Relaxed structures: Fm-3m Ar(111) on P31c Si3N4(10-10)

11 cells of Ar(111) on 3 of Si3N4(10-10), with [21-3] along [1-213]; the film is strained by +3.9% and −1.6% in the plane and −0.8% along its normal. The learned potential PET-MAD placed the film on the substrate, for up to three pairs of terminations. DFT then relaxed up to 6 Å on each side of the interface, with the rest of the substrate held and the rest of the film rigid, and the same atoms of each slab alone.

The interface (Ar77N144Si108), relaxed in r2SCAN+rVV10:
329
Lattice="5.6136 7.7442 0 -11.2272 7.7442 0 0 0 53.76" pbc="T T F"
Si -0.043 0.753 6.921
Si -5.657 8.497 6.921
Si -0.043 8.497 6.921
N -9.63 8.797 7.063
N -4.016 8.797 7.063
N 1.598 8.797 7.063
N -3.425 3.832 7.198
N 2.188 3.832 7.198
N -3.425 11.576 7.198
N -1.338 1.631 7.393
N -5.534 6.882 7.412
N 0.08 6.882 7.412
N -6.952 9.376 7.393
N -1.338 9.376 7.393
N -5.534 14.626 7.412
Si -2.974 2.337 7.545
Si -8.588 10.081 7.545
Si -2.974 10.081 7.545
N -8.276 6.314 7.769
N -2.663 6.314 7.769
N 2.951 6.314 7.769
Si -9.547 7.311 8.023
Si -3.933 7.311 8.023
Si 1.681 7.311 8.023
Si -2.955 4.718 8.513
Si 2.659 4.718 8.513
Si -6.773 6.425 8.532
Si -1.159 6.425 8.532
Si 4.455 6.425 8.532
Si -2.955 12.462 8.513
Si -1.208 1.581 9.211
N -6.881 4.861 9.208
N -1.267 4.861 9.208
Si -6.821 9.325 9.211
Si -1.208 9.325 9.211
N -6.881 12.605 9.208
N -2.721 2.305 9.362
N -8.334 10.049 9.362
N -2.721 10.049 9.362
N 0.167 2.429 9.7
N -9.642 7.73 9.693
N -6.766 7.704 9.706
N -4.028 7.73 9.693
N -1.152 7.704 9.706
N 1.585 7.73 9.693
N 4.462 7.704 9.706
N -5.447 10.174 9.7
N 0.167 10.174 9.7
N -4.146 4.974 9.826
N 1.467 4.974 9.826
N -4.146 12.718 9.826
Si -5.645 4.106 10.138
Si -0.031 4.106 10.138
Si -5.645 11.85 10.138
Si -9.627 9.355 10.224
Si -4.014 9.355 10.224
Si 1.6 9.356 10.224
Si -3.997 6.413 10.776
Si 1.617 6.413 10.776
Si -3.997 14.157 10.776
Si -6.785 7.4 11.379
Si -1.172 7.4 11.379
Si 4.442 7.4 11.379
N -8.209 6.502 11.775
N -5.39 6.506 11.798
N -2.595 6.502 11.775
N 0.223 6.506 11.798
N 3.018 6.502 11.775
N -5.39 14.25 11.798
N -0.316 3.872 11.87
N -9.697 9.431 11.945
N -4.083 9.431 11.945
N 1.53 9.431 11.945
N -5.929 11.616 11.87
N -0.316 11.616 11.87
N -1.277 1.158 12.25
N -6.89 8.902 12.25
N -1.277 8.902 12.25
Si -0.001 2.301 12.521
Si -5.615 10.045 12.521
Si -0.001 10.045 12.521
Si -5.615 5.221 12.905
Si -0.001 5.221 12.905
Si -5.615 12.966 12.905
Si -8.422 9.093 13.07
Si -2.808 9.093 13.07
Si 2.806 9.093 13.07
Si -8.422 6.173 13.454
Si -2.808 6.173 13.454
Si 2.806 6.173 13.454
N -4.083 5.03 13.725
N 1.53 5.03 13.725
N -4.083 12.774 13.725
N -6.89 5.559 14.03
N -1.277 5.559 14.03
N -6.89 13.303 14.03
N -8.736 7.744 14.105
N -3.123 7.744 14.105
N 2.491 7.744 14.105
N -2.589 2.628 14.228
N 0.218 2.664 14.207
N -8.203 10.372 14.228
N -5.396 10.409 14.207
N -2.589 10.372 14.228
N 0.218 10.409 14.207
Si -3.973 3.558 14.641
Si 1.64 3.558 14.641
Si -3.973 11.303 14.641
Si -1.166 2.557 15.219
Si -6.78 10.301 15.219
Si -1.166 10.301 15.219
Si -6.78 5.501 15.763
Si -1.166 5.501 15.763
Si -8.422 7.966 15.791
Si -2.808 7.966 15.791
Si 2.806 7.966 15.791
Si -6.78 13.245 15.763
N -1.277 1.028 16.036
N -6.89 8.772 16.036
N -1.277 8.772 16.036
N -3.97 3.872 16.341
N -1.163 3.872 16.341
N 1.644 3.872 16.341
N -8.203 6.324 16.32
N -2.589 6.324 16.32
N 3.025 6.324 16.32
N -6.777 11.616 16.341
N -3.97 11.616 16.341
N -1.163 11.616 16.341
N -5.396 6.324 16.362
N 0.218 6.324 16.362
N -5.396 14.068 16.362
N -9.697 8.772 16.646
N -4.083 8.772 16.646
N 1.53 8.772 16.646
Si -0.001 0.222 16.89
Si -3.973 5.501 16.919
Si 1.64 5.501 16.919
Si -5.615 7.966 16.89
Si -0.001 7.966 16.89
Si -3.973 13.245 16.919
Si 1.64 2.557 17.462
Si -3.973 10.301 17.462
Si 1.64 10.301 17.462
Si -1.166 3.558 18.04
Si -6.78 11.303 18.04
Si -1.166 11.303 18.04
N 0.218 2.628 18.454
N -2.589 2.664 18.475
N -8.203 10.409 18.475
N -5.396 10.372 18.454
N -2.589 10.409 18.475
N 0.218 10.372 18.454
N -5.929 7.744 18.576
N -0.316 7.744 18.576
N 5.298 7.744 18.576
N -4.083 5.559 18.652
N 1.53 5.559 18.652
N -4.083 13.303 18.652
N -6.89 5.03 18.957
N -1.277 5.03 18.957
N -6.89 12.774 18.957
Si -5.615 6.173 19.227
Si -0.001 6.173 19.227
Si -5.615 13.917 19.227
Si -0.001 1.349 19.611
Si -5.615 9.093 19.611
Si -0.001 9.093 19.611
Si -2.808 5.221 19.777
Si 2.806 5.221 19.777
Si -2.808 12.966 19.777
Si -2.808 2.301 20.161
Si -8.422 10.045 20.161
Si -2.808 10.045 20.161
N -9.697 8.902 20.432
N -4.083 8.902 20.432
N 1.53 8.902 20.432
N -1.256 1.716 20.744
N -6.871 9.459 20.743
N -1.257 9.459 20.742
N -3.098 3.883 20.848
N 2.517 3.883 20.849
N -3.097 11.628 20.848
N -8.194 6.51 20.892
N -5.403 6.509 20.909
N -2.579 6.509 20.893
N 0.211 6.509 20.91
N 3.034 6.509 20.893
N -5.403 14.253 20.91
Si -9.59 7.402 21.311
Si -3.976 7.402 21.311
Si 1.638 7.402 21.311
Si -6.801 6.419 21.918
Si -1.187 6.418 21.919
Si 4.426 6.418 21.919
Si -1.198 1.624 22.469
Si -6.813 9.369 22.468
Si -1.199 9.368 22.468
Si -2.827 4.112 22.571
Si 2.785 4.113 22.571
Si -2.828 11.858 22.57
N -6.95 4.988 22.89
N -1.335 4.987 22.892
N -6.95 12.732 22.894
N -2.63 2.438 23
N -9.568 7.709 22.985
N -6.832 7.74 23
N -3.954 7.709 22.984
N -1.218 7.74 23
N 1.659 7.709 22.984
N 4.395 7.74 23.001
N -8.244 10.183 23.001
N -2.63 10.184 22.998
N 0.097 2.308 23.347
N -5.518 10.055 23.343
N 0.096 10.054 23.343
N -4.067 4.871 23.497
N 1.546 4.873 23.497
Si -9.608 9.327 23.504
Si -3.995 9.329 23.5
Si 1.618 9.328 23.501
N -4.067 12.617 23.498
Si -5.75 4.724 24.193
Si -0.134 4.724 24.197
Si -3.957 6.443 24.169
Si 1.655 6.445 24.17
Si -5.748 12.469 24.198
Si -3.957 14.188 24.172
Si -6.74 7.328 24.673
Si -1.127 7.328 24.673
Si 4.486 7.328 24.674
N -5.466 6.325 24.934
N 0.147 6.326 24.936
N -5.466 14.071 24.936
Si -0.152 10.078 25.148
Si -0.149 2.333 25.153
Si -5.762 10.077 25.15
N -8.333 6.895 25.29
N -2.721 6.894 25.289
N 2.892 6.896 25.29
N -9.745 9.377 25.313
N -4.13 9.381 25.305
N 1.48 9.38 25.309
N -0.572 3.838 25.529
N -6.184 11.582 25.531
N -0.581 11.582 25.523
N -1.211 1.067 25.646
N -6.819 8.81 25.647
N -1.21 8.81 25.645
Si -8.458 8.505 25.812
Si -2.848 8.505 25.808
Si 2.765 8.506 25.809
Ar -3.327 4.208 27.621
Ar 2.394 4.132 27.68
Ar -3.525 11.919 27.789
Ar -6.18 6.071 28.266
Ar -0.575 6.186 28.347
Ar -6.205 14.094 28.31
Ar -8.852 8.285 28.401
Ar -3.448 8.305 28.353
Ar 2.207 8.285 28.379
Ar -0.508 2.472 28.78
Ar -0.58 10.226 28.76
Ar -6.168 10.147 30.113
Ar 2.566 5.178 31.298
Ar -4.543 3.765 31.529
Ar 0.014 7.986 31.531
Ar -2.694 10.791 31.53
Ar -1.01 4.503 31.637
Ar -7.182 6.608 31.591
Ar -3.574 7.216 31.593
Ar 3.599 8.637 31.628
Ar -9.635 9.413 31.618
Ar -5.092 13.562 31.6
Ar -0.452 2.407 34.539
Ar -3.004 5.223 34.539
Ar 0.569 5.927 34.539
Ar 4.141 6.631 34.539
Ar -9.128 7.335 34.539
Ar -5.555 8.039 34.539
Ar -1.983 8.743 34.539
Ar 1.589 9.447 34.539
Ar -8.107 10.855 34.539
Ar -4.535 11.559 34.539
Ar -0.962 12.263 34.539
Ar 0.058 0.295 37.506
Ar -2.493 3.111 37.506
Ar 1.079 3.815 37.506
Ar -5.045 5.927 37.506
Ar -1.473 6.631 37.506
Ar 2.1 7.335 37.506
Ar -7.597 8.743 37.506
Ar -4.024 9.447 37.506
Ar -0.452 10.151 37.506
Ar -6.576 12.263 37.506
Ar -3.004 12.967 37.506
Ar -4.535 3.815 40.472
Ar -0.962 4.519 40.472
Ar 2.61 5.223 40.472
Ar -7.086 6.631 40.472
Ar -3.514 7.335 40.472
Ar 0.058 8.039 40.472
Ar 3.631 8.743 40.472
Ar -9.638 9.447 40.472
Ar -6.066 10.151 40.472
Ar -2.493 10.855 40.472
Ar -5.045 13.671 40.472
Ar -0.409 2.469 43.592
Ar -6.533 4.581 43.592
Ar -2.96 5.285 43.592
Ar 0.612 5.989 43.592
Ar 4.184 6.693 43.592
Ar -9.084 7.397 43.592
Ar -5.512 8.101 43.592
Ar -1.94 8.805 43.592
Ar 1.633 9.509 43.592
Ar -8.064 10.917 43.592
Ar -4.491 11.621 43.592
Ar 0.106 0.353 46.663
Ar -2.446 3.169 46.663
Ar 1.127 3.873 46.663
Ar -4.997 5.985 46.663
Ar -1.425 6.689 46.663
Ar 2.147 7.393 46.663
Ar -7.549 8.801 46.663
Ar -3.976 9.505 46.663
Ar -0.404 10.209 46.663
Ar -6.528 12.321 46.663
Ar -2.956 13.025 46.663

The strained slab of Fm-3m Ar(111) alone (Ar77), relaxed in r2SCAN+rVV10:
77
Lattice="5.6136 7.7442 0 -11.2272 7.7442 0 0 0 32" pbc="T T F"
Ar -0.189 0.154 6.842
Ar -2.732 2.973 6.836
Ar 0.83 3.682 6.833
Ar -5.286 5.797 6.839
Ar -1.723 6.481 6.843
Ar 1.855 7.199 6.837
Ar -7.843 8.617 6.837
Ar -4.277 9.308 6.835
Ar -0.705 10.006 6.837
Ar -6.811 12.13 6.833
Ar -3.244 12.833 6.841
Ar -4.816 3.639 9.909
Ar -1.239 4.332 9.91
Ar 2.337 5.046 9.896
Ar -7.37 6.447 9.9
Ar -3.786 7.152 9.897
Ar -0.22 7.852 9.903
Ar 3.352 8.559 9.908
Ar -9.924 9.269 9.907
Ar -6.35 9.964 9.9
Ar -2.765 10.67 9.9
Ar -5.329 13.494 9.911
Ar -0.41 2.468 13.044
Ar -6.534 4.58 13.044
Ar -2.961 5.284 13.044
Ar 0.611 5.988 13.044
Ar 4.183 6.692 13.044
Ar -9.085 7.396 13.044
Ar -5.513 8.1 13.044
Ar -1.941 8.804 13.044
Ar 1.632 9.508 13.044
Ar -8.065 10.916 13.044
Ar -4.492 11.62 13.044
Ar 0.101 0.356 16.01
Ar -2.451 3.172 16.01
Ar 1.121 3.876 16.01
Ar -5.003 5.988 16.01
Ar -1.43 6.692 16.01
Ar 2.142 7.396 16.01
Ar -7.554 8.804 16.01
Ar -3.982 9.508 16.01
Ar -0.41 10.212 16.01
Ar -6.534 12.324 16.01
Ar -2.961 13.028 16.01
Ar -4.492 3.876 18.977
Ar -0.92 4.58 18.977
Ar 2.652 5.284 18.977
Ar -7.044 6.692 18.977
Ar -3.471 7.396 18.977
Ar 0.101 8.1 18.977
Ar 3.673 8.804 18.977
Ar -9.595 9.508 18.977
Ar -6.023 10.212 18.977
Ar -2.451 10.916 18.977
Ar -5.003 13.732 18.977
Ar -0.366 2.53 22.097
Ar -6.49 4.642 22.097
Ar -2.918 5.346 22.097
Ar 0.654 6.05 22.097
Ar 4.227 6.755 22.097
Ar -9.042 7.459 22.097
Ar -5.47 8.162 22.097
Ar -1.897 8.867 22.097
Ar 1.675 9.57 22.097
Ar -8.021 10.979 22.097
Ar -4.449 11.683 22.097
Ar 0.149 0.414 25.167
Ar -2.403 3.23 25.167
Ar 1.169 3.934 25.167
Ar -4.955 6.046 25.167
Ar -1.382 6.75 25.167
Ar 2.19 7.454 25.167
Ar -7.506 8.862 25.167
Ar -3.934 9.566 25.167
Ar -0.362 10.27 25.167
Ar -6.486 12.382 25.167
Ar -2.913 13.086 25.167

The interface (Ar77N144Si108), relaxed in r2SCAN+rVV10:
329
Lattice="5.6136 7.7442 0 -11.2272 7.7442 0 0 0 56" pbc="T T F"
N -4.771 6.242 7.063
N 0.843 6.242 7.063
N -4.771 13.986 7.063
N -9.709 9.035 7.246
N -4.096 9.035 7.246
N 1.518 9.035 7.246
N -2.829 3.973 7.644
N 2.784 3.973 7.644
N -2.829 11.717 7.644
Si -10.549 7.752 7.754
Si -4.936 7.752 7.754
Si 0.678 7.752 7.754
Si -3.775 5.329 7.945
Si 1.839 5.329 7.945
Si -3.774 13.073 7.945
Si 1.753 2.566 8.255
Si -3.86 10.31 8.255
Si 1.753 10.31 8.255
Si -1.454 3.574 8.913
Si -7.068 11.318 8.913
Si -1.454 11.318 8.913
N 0.137 2.799 9.15
N -5.476 10.543 9.15
N 0.137 10.543 9.15
N -5.782 7.744 9.296
N -0.168 7.744 9.296
N 5.445 7.744 9.296
N -2.599 2.407 9.453
N -8.212 10.151 9.453
N -2.599 10.151 9.453
N -4.07 5.553 9.619
N 1.544 5.553 9.619
N -4.07 13.297 9.619
N -6.954 5.07 9.818
N -1.34 5.07 9.818
N -6.954 12.814 9.818
Si -5.631 6.179 10.073
Si -0.017 6.179 10.073
Si -5.631 13.924 10.073
Si -0.034 1.431 10.341
Si -5.647 9.175 10.341
Si -0.034 9.175 10.341
Si -2.817 5.232 10.736
Si 2.796 5.232 10.736
Si -2.817 12.976 10.736
Si -2.828 2.238 11.102
Si -8.442 9.982 11.102
Si -2.828 9.982 11.102
N -9.785 8.925 11.315
N -4.171 8.925 11.315
N 1.443 8.925 11.315
N -1.266 1.651 11.602
N -6.88 9.395 11.602
N -1.266 9.395 11.602
N -3.12 3.848 11.706
N 2.494 3.848 11.706
N -3.12 11.592 11.706
N -5.433 6.541 11.761
N 0.181 6.541 11.761
N -5.433 14.285 11.761
N -8.233 6.516 11.855
N -2.62 6.516 11.855
N 2.994 6.516 11.855
Si -9.64 7.454 12.217
Si -4.027 7.454 12.217
Si 1.587 7.454 12.217
Si -6.78 6.429 12.803
Si -1.166 6.429 12.803
Si 4.447 6.429 12.803
Si -1.166 1.629 13.346
Si -6.78 9.373 13.346
Si -1.166 9.373 13.346
Si -2.808 4.094 13.374
Si 2.806 4.094 13.374
Si -2.808 11.838 13.374
N -6.89 4.9 13.619
N -1.277 4.9 13.619
N -6.89 12.644 13.619
N -2.589 2.452 13.903
N 0.218 2.452 13.945
N -9.584 7.744 13.924
N -6.777 7.744 13.924
N -3.97 7.744 13.924
N -1.163 7.744 13.924
N 1.644 7.744 13.924
N 4.45 7.744 13.924
N -8.203 10.196 13.903
N -5.396 10.196 13.945
N -2.589 10.196 13.903
N 0.218 10.196 13.945
N -4.083 4.9 14.229
N 1.53 4.9 14.229
N -4.083 12.644 14.229
Si -5.615 4.094 14.473
Si -0.001 4.094 14.473
Si -9.587 9.373 14.502
Si -3.973 9.373 14.502
Si 1.64 9.373 14.502
Si -5.615 11.838 14.473
Si -3.973 6.429 15.045
Si 1.64 6.429 15.045
Si -3.973 14.173 15.045
Si -6.78 7.431 15.623
Si -1.166 7.431 15.623
Si 4.447 7.431 15.623
N -5.396 6.5 16.037
N 0.218 6.5 16.037
N -5.396 14.244 16.037
N -8.203 6.536 16.058
N -2.589 6.536 16.058
N 3.024 6.536 16.058
N -0.316 3.872 16.16
N -9.697 9.431 16.235
N -4.083 9.431 16.235
N 1.53 9.431 16.235
N -5.929 11.616 16.16
N -0.316 11.616 16.16
N -1.277 1.158 16.54
N -6.89 8.902 16.54
N -1.277 8.902 16.54
Si -0.001 2.301 16.811
Si -5.615 10.045 16.811
Si -0.001 10.045 16.811
Si -5.615 5.221 17.194
Si -0.001 5.221 17.194
Si -5.615 12.966 17.194
Si -8.422 9.093 17.36
Si -2.808 9.093 17.36
Si 2.806 9.093 17.36
Si -8.422 6.173 17.744
Si -2.808 6.173 17.744
Si 2.806 6.173 17.744
N -4.083 5.03 18.015
N 1.53 5.03 18.015
N -4.083 12.774 18.015
N -6.89 5.559 18.32
N -1.277 5.559 18.32
N -6.89 13.303 18.32
N -8.736 7.744 18.395
N -3.123 7.744 18.395
N 2.491 7.744 18.395
N -2.589 2.628 18.518
N 0.218 2.664 18.497
N -8.203 10.372 18.518
N -5.396 10.409 18.497
N -2.589 10.372 18.518
N 0.218 10.409 18.497
Si -3.973 3.558 18.931
Si 1.64 3.558 18.931
Si -3.973 11.303 18.931
Si -1.166 2.557 19.509
Si -6.78 10.301 19.509
Si -1.166 10.301 19.509
Si -6.78 5.501 20.052
Si -1.166 5.501 20.052
Si -8.422 7.966 20.081
Si -2.808 7.966 20.081
Si 2.806 7.966 20.081
Si -6.78 13.245 20.052
N -1.277 1.028 20.325
N -6.89 8.772 20.325
N -1.277 8.772 20.325
N -3.97 3.872 20.631
N -1.163 3.872 20.631
N 1.644 3.872 20.631
N -8.203 6.324 20.61
N -2.589 6.324 20.61
N 3.025 6.324 20.61
N -6.777 11.616 20.631
N -3.97 11.616 20.631
N -1.163 11.616 20.631
N -5.396 6.324 20.651
N 0.218 6.324 20.651
N -5.396 14.068 20.651
N -9.697 8.772 20.936
N -4.083 8.772 20.936
N 1.53 8.772 20.936
Si -0.001 0.222 21.18
Si -3.973 5.501 21.209
Si 1.64 5.501 21.209
Si -5.615 7.966 21.18
Si -0.001 7.966 21.18
Si -3.973 13.245 21.209
Si 1.609 2.566 21.747
Si -4.006 10.31 21.747
Si 1.608 10.31 21.747
Si -1.244 3.582 22.339
Si -6.857 11.325 22.339
Si -1.244 11.325 22.34
N 0.164 2.643 22.705
N -5.45 10.385 22.706
N 0.163 10.386 22.704
N -2.654 2.675 22.795
N -0.307 7.72 22.85
N -8.267 10.418 22.796
N -2.654 10.419 22.797
N -5.919 7.718 22.852
N 5.308 7.719 22.851
N -4.082 5.519 22.956
N 1.532 5.518 22.955
N -4.082 13.263 22.956
N -6.99 5.054 23.245
N -1.376 5.055 23.243
N -6.99 12.799 23.244
Si -5.644 6.108 23.458
Si -0.03 6.109 23.455
Si -5.644 13.853 23.458
Si -0.027 1.357 23.828
Si -5.641 9.099 23.829
Si -0.029 9.1 23.828
Si -2.852 5.306 24.218
Si 2.761 5.306 24.216
Si -2.853 13.049 24.219
Si -2.841 2.312 24.483
Si -8.453 10.055 24.484
Si -2.841 10.054 24.485
N -9.78 8.955 24.762
N -4.167 8.953 24.763
N 1.446 8.956 24.759
N -1.286 1.673 24.941
N -6.9 9.414 24.944
N -1.287 9.415 24.943
N -5.42 6.272 25.112
N 0.198 6.274 25.107
N -5.419 14.017 25.111
N -2.973 3.876 25.271
N 2.643 3.875 25.271
N -2.972 11.618 25.274
N -8.305 6.671 25.411
N -2.689 6.67 25.414
N 2.925 6.674 25.406
Si -9.895 7.449 25.662
Si -4.281 7.447 25.663
Si 1.334 7.45 25.659
Si -6.688 6.445 26.304
Si -1.066 6.444 26.3
Si 4.54 6.448 26.301
Si -0.97 1.464 26.613
Si -6.58 9.208 26.615
Si -0.962 9.208 26.614
Si -2.123 3.899 26.806
Si -7.738 11.646 26.807
Si -2.127 11.642 26.813
N -0.034 0.104 26.909
N -5.644 7.846 26.913
N -0.027 7.846 26.908
N -6.952 5.2 27.346
N -1.316 5.191 27.334
N -6.955 12.95 27.344
N -1.938 2.4 27.502
N -1.922 10.146 27.51
N -7.54 10.15 27.506
Ar -4.104 5.15 29.354
Ar -8.795 7.351 29.434
Ar -4.597 11.558 29.373
Ar 1.314 5.823 29.466
Ar 1.474 9.37 30.066
Ar -1.803 7.818 30.15
Ar 4.565 6.978 30.343
Ar -0.525 2.888 30.551
Ar -5.494 8.231 30.604
Ar -1.379 11.5 30.739
Ar -8.072 10.845 30.761
Ar 1.916 7.295 32.999
Ar -3.375 13.388 32.967
Ar -2.78 3.055 33.374
Ar -0.131 0.544 33.545
Ar -5.329 5.801 33.453
Ar -1.729 6.472 33.508
Ar -4.142 9.848 33.464
Ar -6.762 12.512 33.545
Ar 0.96 3.927 33.623
Ar -7.652 8.858 33.624
Ar -0.562 9.841 33.688
Ar -4.609 3.671 36.54
Ar -1.036 4.375 36.54
Ar 2.536 5.079 36.54
Ar -7.16 6.487 36.54
Ar -3.588 7.191 36.54
Ar -0.016 7.895 36.54
Ar 3.557 8.599 36.54
Ar -9.712 9.303 36.54
Ar -6.14 10.007 36.54
Ar -2.567 10.711 36.54
Ar -5.119 13.527 36.54
Ar -0.526 2.263 39.506
Ar -3.078 5.079 39.506
Ar 0.495 5.783 39.506
Ar 4.067 6.487 39.506
Ar -9.202 7.191 39.506
Ar -5.629 7.895 39.506
Ar -2.057 8.599 39.506
Ar 1.515 9.303 39.506
Ar -8.181 10.711 39.506
Ar -4.609 11.415 39.506
Ar -1.036 12.119 39.506
Ar -0.016 0.151 42.472
Ar -2.567 2.967 42.472
Ar 1.005 3.671 42.472
Ar -5.119 5.783 42.472
Ar -1.547 6.487 42.472
Ar 2.026 7.191 42.472
Ar -7.671 8.599 42.472
Ar -4.098 9.303 42.472
Ar -0.526 10.007 42.472
Ar -6.65 12.119 42.472
Ar -3.078 12.823 42.472
Ar -4.565 3.733 45.593
Ar -0.993 4.437 45.593
Ar 2.579 5.141 45.593
Ar -7.117 6.549 45.593
Ar -3.545 7.253 45.593
Ar 0.027 7.957 45.593
Ar 3.6 8.661 45.593
Ar -9.669 9.365 45.593
Ar -6.096 10.069 45.593
Ar -2.524 10.773 45.593
Ar -5.076 13.589 45.593
Ar -0.478 2.321 48.663
Ar -3.03 5.137 48.663
Ar 0.542 5.841 48.663
Ar 4.115 6.545 48.663
Ar -9.154 7.249 48.663
Ar -5.582 7.953 48.663
Ar -2.009 8.657 48.663
Ar 1.563 9.361 48.663
Ar -8.133 10.769 48.663
Ar -4.561 11.473 48.663
Ar -0.988 12.177 48.663
